Relaxed structures: Immm CsS(101) on Fm-3m MnSe(100)

3 cells of CsS(101) on 4 of MnSe(100), with [010] along [011]; the film is strained by +4.2% and −0.9% in the plane and −1.3% along its normal. The learned potential PET-MAD placed the film on the substrate, for up to three pairs of terminations. DFT then relaxed up to 6 Å on each side of the interface, with the rest of the substrate held and the rest of the film rigid, and the same atoms of each slab alone.

The interface (30 Cs, 72 Mn, 30 S and 72 Se atoms), relaxed in r2SCAN+rVV10:
204
Lattice="-7.6391 0 0 -3.8196 -15.26 0 0 0 57.6" pbc="T T F"
Se -9.55 -13.379 7.271
Se -5.731 -13.379 7.271
Se -9.551 -9.565 7.271
Se -5.731 -9.565 7.271
Se -5.731 -5.749 7.271
Se -1.911 -5.749 7.271
Se -5.731 -1.935 7.271
Se -1.912 -1.935 7.271
Mn -7.641 -11.47 7.494
Mn -3.822 -11.47 7.494
Mn -7.642 -7.654 7.495
Mn -3.822 -7.654 7.495
Mn -7.641 -3.84 7.494
Mn -3.822 -3.84 7.494
Mn -7.642 -0.024 7.495
Mn -3.822 -0.024 7.495
Mn -9.548 -13.379 10.022
Mn -5.729 -13.379 10.022
Mn -9.549 -9.564 10.023
Mn -5.729 -9.564 10.023
Mn -5.729 -5.748 10.022
Mn -1.909 -5.748 10.022
Mn -5.729 -1.934 10.023
Mn -1.909 -1.934 10.023
Se -7.639 -11.474 10.131
Se -3.82 -11.474 10.131
Se -7.639 -7.66 10.132
Se -3.82 -7.66 10.132
Se -7.639 -3.844 10.131
Se -3.82 -3.844 10.131
Se -7.639 -0.03 10.132
Se -3.82 -0.03 10.132
Se -9.549 -13.38 12.838
Se -5.729 -13.38 12.838
Mn -7.639 -11.472 12.838
Mn -3.82 -11.472 12.838
Se -9.549 -9.565 12.838
Se -5.729 -9.565 12.838
Mn -7.639 -7.657 12.838
Mn -3.82 -7.657 12.838
Se -5.729 -5.75 12.838
Se -1.91 -5.75 12.838
Mn -7.639 -3.842 12.838
Mn -3.82 -3.842 12.838
Se -5.729 -1.935 12.838
Se -1.91 -1.935 12.838
Mn -7.639 -0.028 12.838
Mn -3.82 -0.028 12.838
Mn -9.549 -13.375 15.537
Mn -5.729 -13.375 15.537
Se -7.639 -11.468 15.537
Se -3.82 -11.468 15.537
Mn -9.549 -9.56 15.537
Mn -5.729 -9.56 15.537
Se -7.639 -7.653 15.537
Se -3.82 -7.653 15.537
Mn -5.729 -5.745 15.537
Mn -1.91 -5.745 15.537
Se -7.639 -3.838 15.537
Se -3.82 -3.838 15.537
Mn -5.729 -1.93 15.537
Mn -1.91 -1.93 15.537
Se -7.639 -0.023 15.537
Se -3.82 -0.023 15.537
Se -9.549 -13.371 18.236
Se -5.729 -13.371 18.236
Mn -7.639 -11.463 18.236
Mn -3.82 -11.463 18.236
Se -9.549 -9.556 18.236
Se -5.729 -9.556 18.236
Mn -7.639 -7.648 18.236
Mn -3.82 -7.648 18.236
Se -5.729 -5.741 18.236
Se -1.91 -5.741 18.236
Mn -7.639 -3.833 18.236
Mn -3.82 -3.833 18.236
Se -5.729 -1.926 18.236
Se -1.91 -1.926 18.236
Mn -7.639 -0.018 18.236
Mn -3.82 -0.018 18.236
Mn -9.549 -13.366 20.936
Mn -5.729 -13.366 20.936
Se -7.639 -11.459 20.936
Se -3.82 -11.459 20.936
Mn -9.549 -9.551 20.936
Mn -5.729 -9.551 20.936
Se -7.639 -7.644 20.936
Se -3.82 -7.644 20.936
Mn -5.729 -5.736 20.936
Mn -1.91 -5.736 20.936
Se -7.639 -3.829 20.936
Se -3.82 -3.829 20.936
Mn -5.729 -1.921 20.936
Mn -1.91 -1.921 20.936
Se -7.639 -0.014 20.936
Se -3.82 -0.014 20.936
Se -9.549 -13.362 23.635
Se -5.729 -13.362 23.635
Mn -7.639 -11.454 23.635
Mn -3.82 -11.454 23.635
Se -9.549 -9.547 23.635
Se -5.729 -9.547 23.635
Mn -7.639 -7.639 23.635
Mn -3.82 -7.639 23.635
Se -5.729 -5.732 23.635
Se -1.91 -5.732 23.635
Mn -7.639 -3.824 23.635
Mn -3.82 -3.824 23.635
Se -5.729 -1.917 23.635
Se -1.91 -1.917 23.635
Mn -7.639 -0.009 23.635
Mn -3.82 -0.009 23.635
Se -7.65 -11.466 26.266
Se -3.809 -11.467 26.265
Se -7.628 -0.025 26.279
Se -3.831 -0.025 26.278
Mn -9.549 -13.388 26.351
Mn -5.729 -13.393 26.398
Mn -5.729 -9.533 26.358
Se -7.632 -7.643 26.437
Se -3.828 -7.642 26.437
Se -7.652 -3.842 26.438
Se -3.808 -3.842 26.438
Mn -1.91 -1.955 26.362
Mn -9.55 -9.5 26.47
Mn -1.91 -5.771 26.5
Mn -5.73 -5.713 26.506
Mn -5.73 -2.008 26.453
Mn -11.425 -15.204 28.828
Mn -7.672 -15.202 28.827
Mn -7.692 -11.461 28.802
Mn -3.766 -11.46 28.799
Se -9.549 -13.354 29.029
Se -5.729 -9.707 28.986
Se -1.91 -1.739 29.007
Se -5.728 -13.35 29.186
Se -9.548 -9.59 29.235
Mn -7.509 -7.659 29.243
Se -1.908 -5.827 29.223
Se -5.729 -5.617 29.211
Se -5.728 -1.858 29.236
Mn -3.949 -7.659 29.251
Mn -3.695 -3.752 29.258
Mn -7.763 -3.75 29.263
S -6.773 -8.096 31.887
S -4.677 -8.093 31.889
S -2.951 -3.336 31.918
S -0.856 -3.333 31.917
Cs -5.722 -11.374 32.207
S -10.588 -13.358 32.59
S -8.495 -13.347 32.594
Cs -1.904 -0.058 32.554
Cs -1.899 -6.395 32.667
Cs -5.728 -5.033 32.732
Cs -5.712 -1.206 32.67
Cs -9.556 -10.228 32.76
Cs -5.742 -8.406 35.207
Cs -1.916 -3.278 35.258
Cs -9.562 -13.524 35.732
S -3.013 -10.389 36.128
S -8.526 -10.283 36.121
S -6.832 -5.302 36.128
S -4.706 -5.196 36.121
S -3.013 -0.216 36.128
S -0.886 -0.109 36.121
Cs -5.789 -12.322 37.258
Cs -1.969 -7.235 37.258
Cs -5.789 -2.148 37.258
Cs -9.571 -10.897 39.373
Cs -5.751 -5.81 39.373
Cs -1.932 -0.723 39.373
S -6.832 -12.931 40.513
S -4.706 -12.825 40.507
S -3.013 -7.845 40.513
S -8.526 -7.738 40.507
S -6.832 -2.758 40.513
S -4.706 -2.651 40.507
Cs -9.609 -14.864 41.643
Cs -5.789 -9.777 41.643
Cs -1.969 -4.69 41.643
Cs -5.751 -13.439 43.758
Cs -9.571 -8.352 43.758
Cs -5.751 -3.265 43.758
S -6.832 -10.387 44.898
S -4.706 -10.28 44.891
S -3.013 -5.3 44.898
S -8.526 -5.194 44.891
S -6.832 -0.213 44.898
S -4.706 -0.107 44.891
Cs -9.601 -12.292 46.001
Cs -5.781 -7.205 46.001
Cs -1.962 -2.118 46.001
Cs -5.763 -10.792 48.17
Cs -1.943 -5.705 48.17
Cs -5.763 -0.619 48.17
S -10.651 -12.77 49.248
S -6.831 -7.683 49.248
S -3.012 -2.596 49.248
S -8.53 -12.764 49.254
S -4.711 -7.677 49.254
S -0.891 -2.591 49.254
Cs -5.764 -14.822 50.302
Cs -9.584 -9.735 50.302
Cs -5.764 -4.648 50.302

The strained slab of Immm CsS(101) alone (30 Cs and 30 S atoms), relaxed in r2SCAN+rVV10:
60
Lattice="-7.6391 0 0 -3.8196 -15.26 0 0 0 33.6" pbc="T T F"
Cs -5.767 -10.975 7.081
Cs -1.946 -5.888 7.078
Cs -5.767 -0.804 7.08
S -8.528 -12.994 8.046
S -4.708 -7.906 8.047
S -0.888 -2.819 8.046
S -10.648 -13.003 8.059
S -6.828 -7.916 8.062
S -3.008 -2.829 8.061
Cs -5.772 -14.962 9.159
Cs -9.591 -9.875 9.159
Cs -5.771 -4.789 9.159
Cs -9.569 -13.476 11.322
Cs -5.749 -8.39 11.324
Cs -1.929 -3.302 11.323
S -3.015 -10.399 12.423
S -8.528 -10.292 12.416
S -6.835 -5.312 12.423
S -4.709 -5.205 12.416
S -3.015 -0.225 12.423
S -0.889 -0.119 12.416
Cs -5.792 -12.331 13.553
Cs -1.972 -7.245 13.553
Cs -5.792 -2.158 13.553
Cs -9.573 -10.906 15.668
Cs -5.754 -5.819 15.668
Cs -1.934 -0.733 15.668
S -6.835 -12.941 16.808
S -4.709 -12.834 16.801
S -3.015 -7.854 16.808
S -8.528 -7.748 16.801
S -6.835 -2.767 16.808
S -4.709 -2.661 16.801
Cs -9.611 -14.873 17.938
Cs -5.792 -9.787 17.938
Cs -1.972 -4.7 17.938
Cs -5.754 -13.448 20.053
Cs -9.573 -8.361 20.053
Cs -5.754 -3.275 20.053
S -6.835 -10.396 21.193
S -4.709 -10.29 21.186
S -3.015 -5.309 21.193
S -8.528 -5.203 21.186
S -6.835 -0.223 21.193
S -4.709 -0.116 21.186
Cs -9.604 -12.301 22.296
Cs -5.784 -7.215 22.296
Cs -1.965 -2.128 22.296
Cs -5.766 -10.802 24.465
Cs -1.946 -5.715 24.465
Cs -5.766 -0.628 24.465
S -10.653 -12.779 25.543
S -8.533 -12.773 25.549
S -6.834 -7.693 25.543
S -4.714 -7.687 25.549
S -3.014 -2.606 25.543
S -0.894 -2.6 25.549
Cs -5.767 -14.831 26.597
Cs -9.586 -9.745 26.597
Cs -5.767 -4.658 26.597
